Relaxed structures from a DFT study of gaseous SnH2(OH2); name: aquadihydridotin

They can include metastable forms and fragments. An ion may have rearranged or come apart. Learned potentials proposed many of the starting structures.

The neutral form of SnH2(OH2) (4 H, 1 O and 1 Sn atoms, singlet), relaxed in ωB97X-D3(BJ):
6
pbc="F F F"
Sn 0.773 -0.138 -1.295
H -0.052 -1.63 -0.796
H 1.792 -0.17 0.16
O -0.838 0.83 0.301
H -1.369 0.066 0.554
H -0.305 1.043 1.076

The cation of SnH2(OH2) (4 H, 1 O and 1 Sn atoms, charge +1, doublet), relaxed in ωB97X-D3(BJ):
6
pbc="F F F"
Sn 1.098 0.632 -1.08
H 1.245 -1.609 0.099
H 1.531 -1.176 0.649
O -0.95 0.692 -0.048
H -1.76 0.278 -0.377
H -1.163 1.184 0.757

The anion of SnH2(OH2) (4 H, 1 O and 1 Sn atoms, charge -1, doublet), relaxed in ωB97X-D3(BJ):
6
pbc="F F F"
Sn 1.105 -0.292 -1.786
H -0.489 -0.889 -1.18
H 1.386 0.644 -0.265
O -0.882 0.239 1.431
H -1.097 -0.294 0.651
H -0.025 0.593 1.149

The neutral form of SnH(OH2) (3 H, 1 O and 1 Sn atoms, doublet), relaxed in ωB97X-D3(BJ):
5
pbc="F F F"
Sn -0.229 -0.15 -1.71
H -1.721 -0.176 -0.736
O 0.73 -0.169 0.564
H 1.261 0.614 0.743
H -0.041 -0.119 1.139

The cation of SnH(OH2) (3 H, 1 O and 1 Sn atoms, charge +1, singlet), relaxed in ωB97X-D3(BJ):
5
pbc="F F F"
Sn -0.369 -0.073 -1.616
H -1.816 -0.381 -0.681
O 0.577 0.12 0.424
H 1.505 0.315 0.612
H 0.102 0.018 1.261

The anion of SnH(OH2) (3 H, 1 O and 1 Sn atoms, charge -1, triplet), relaxed in ωB97X-D3(BJ):
5
pbc="F F F"
Sn -0.997 0.583 -1.929
H 0.61 -0.057 -1.368
O 0.336 -0.287 1.437
H 0.619 -0.274 0.506
H -0.569 0.035 1.355
